Relaxed structures: I4/m Ti4O5(101) on Ia-3 Mg3P2(110)

4 cells of Ti4O5(101) on 1 of Mg3P2(110), with [11-1] along [1-1-1]; the film is strained by +1.6% and −2.9% in the plane and +0.7% along its normal. The learned potential PET-MAD placed the film on the substrate, for up to three pairs of terminations. DFT then relaxed up to 6 Å on each side of the interface, with the rest of the substrate held and the rest of the film rigid, and the same atoms of each slab alone.

The strained slab of I4/m Ti4O5(101) alone (80 O and 64 Ti atoms), relaxed in r2SCAN+rVV10:
144
Lattice="10.365 0 0 -3.455 9.7722 0 0 0 26.88" pbc="T T F"
O 0.949 3.947 6.89
O 6.132 3.948 6.89
O 1.813 8.834 6.891
O 6.996 8.834 6.891
O 2.649 0.408 7.42
O 7.832 0.408 7.42
Ti 1.777 2.171 7.39
Ti 6.96 2.171 7.389
O -1.671 5.294 7.421
O 3.512 5.294 7.421
Ti 2.642 7.058 7.39
Ti 7.824 7.058 7.39
Ti -0.715 3.633 7.808
Ti 4.468 3.633 7.808
Ti 0.147 8.518 7.808
Ti 5.33 8.518 7.808
O -0.004 1.762 8.155
O 5.179 1.762 8.154
O 0.861 6.648 8.154
O 6.043 6.648 8.154
Ti 1.728 4.864 8.471
Ti 6.911 4.864 8.471
Ti -2.588 9.751 8.471
Ti 2.594 9.751 8.471
O 2.606 2.988 8.908
O 7.788 2.988 8.908
O -1.714 7.874 8.909
O 3.469 7.874 8.909
Ti 3.543 1.182 9.192
Ti 8.725 1.181 9.192
Ti -0.775 6.068 9.191
Ti 4.407 6.068 9.191
O 0.023 4.21 9.642
O 5.206 4.21 9.642
O 0.887 9.097 9.641
O 6.07 9.097 9.641
O 7.896 5.4 10.25
O 1.85 0.514 10.251
O 7.032 0.513 10.251
O 2.714 5.4 10.25
Ti 3.489 3.466 10.611
Ti 8.672 3.466 10.611
Ti -0.829 8.353 10.611
Ti 4.353 8.353 10.611
O 4.458 1.741 11.047
O 9.64 1.741 11.047
O 0.139 6.627 11.047
O 5.321 6.628 11.047
Ti 1.037 4.818 11.384
Ti 6.22 4.818 11.385
Ti -3.282 9.704 11.385
Ti 1.9 9.704 11.385
O 1.809 3.047 11.691
O 6.991 3.047 11.691
O -2.51 7.933 11.691
O 2.673 7.933 11.691
Ti 2.624 1.297 11.987
Ti 7.807 1.297 11.987
Ti -1.695 6.183 11.988
Ti 3.487 6.183 11.988
O -0.825 4.332 12.269
O 4.357 4.332 12.269
O 0.038 9.218 12.269
O 5.221 9.218 12.269
Ti 0.16 2.635 12.803
Ti 5.343 2.635 12.803
Ti 1.024 7.522 12.803
Ti 6.206 7.522 12.803
O 0.978 0.721 13.13
O 6.161 0.721 13.13
O 1.842 5.607 13.13
O 7.025 5.607 13.13
O 3.569 1.857 13.741
O 8.752 1.857 13.741
O -0.749 6.743 13.741
O 4.433 6.743 13.741
Ti 0.067 4.825 14.071
Ti 5.25 4.825 14.071
Ti 0.931 9.711 14.071
Ti 6.113 9.711 14.071
O 1.056 3.125 14.603
O 6.238 3.125 14.603
O 1.919 8.011 14.603
O 7.102 8.011 14.603
Ti 1.895 1.278 14.928
Ti 7.078 1.278 14.928
Ti 2.759 6.164 14.928
Ti 7.942 6.164 14.928
O 3.597 4.412 15.158
O 8.78 4.412 15.158
O -0.722 9.298 15.158
O 4.461 9.298 15.158
Ti -0.773 2.664 15.452
Ti 4.41 2.664 15.452
Ti 0.091 7.55 15.452
Ti 5.274 7.55 15.452
O 0.041 0.83 15.809
O 5.224 0.83 15.809
O 0.905 5.716 15.809
O 6.087 5.716 15.809
Ti 1.934 4.027 16.245
Ti 7.117 4.027 16.245
Ti -2.385 8.913 16.245
Ti 2.798 8.913 16.245
O 2.756 2.1 16.597
O 7.939 2.1 16.597
O -1.563 6.987 16.597
O 3.62 6.987 16.597
O 0.223 3.241 17.24
O 5.406 3.241 17.24
O 1.087 8.127 17.24
O 6.269 8.127 17.24
Ti 1.062 1.352 17.594
Ti 6.244 1.352 17.594
Ti 1.926 6.238 17.594
Ti 7.108 6.238 17.594
O 2.863 4.451 17.956
O 8.045 4.451 17.956
O -1.456 9.337 17.956
O 3.727 9.337 17.956
Ti 3.714 2.617 18.399
Ti 8.897 2.617 18.399
Ti -0.605 7.503 18.399
Ti 4.578 7.503 18.399
O 4.592 0.86 18.734
O 9.775 0.86 18.734
O 0.273 5.746 18.734
O 5.456 5.746 18.734
Ti 0.984 3.907 19.016
Ti 6.167 3.907 19.016
Ti 1.848 8.793 19.016
Ti 7.031 8.793 19.016
O 1.932 2.193 19.358
O 7.115 2.193 19.358
O -2.386 7.079 19.358
O 2.796 7.079 19.358
Ti 2.799 0.412 19.463
Ti 7.981 0.412 19.463
Ti -1.52 5.298 19.463
Ti 3.663 5.298 19.463
O -0.655 3.563 19.964
O 4.527 3.563 19.964
O 0.209 8.449 19.964
O 5.391 8.449 19.964
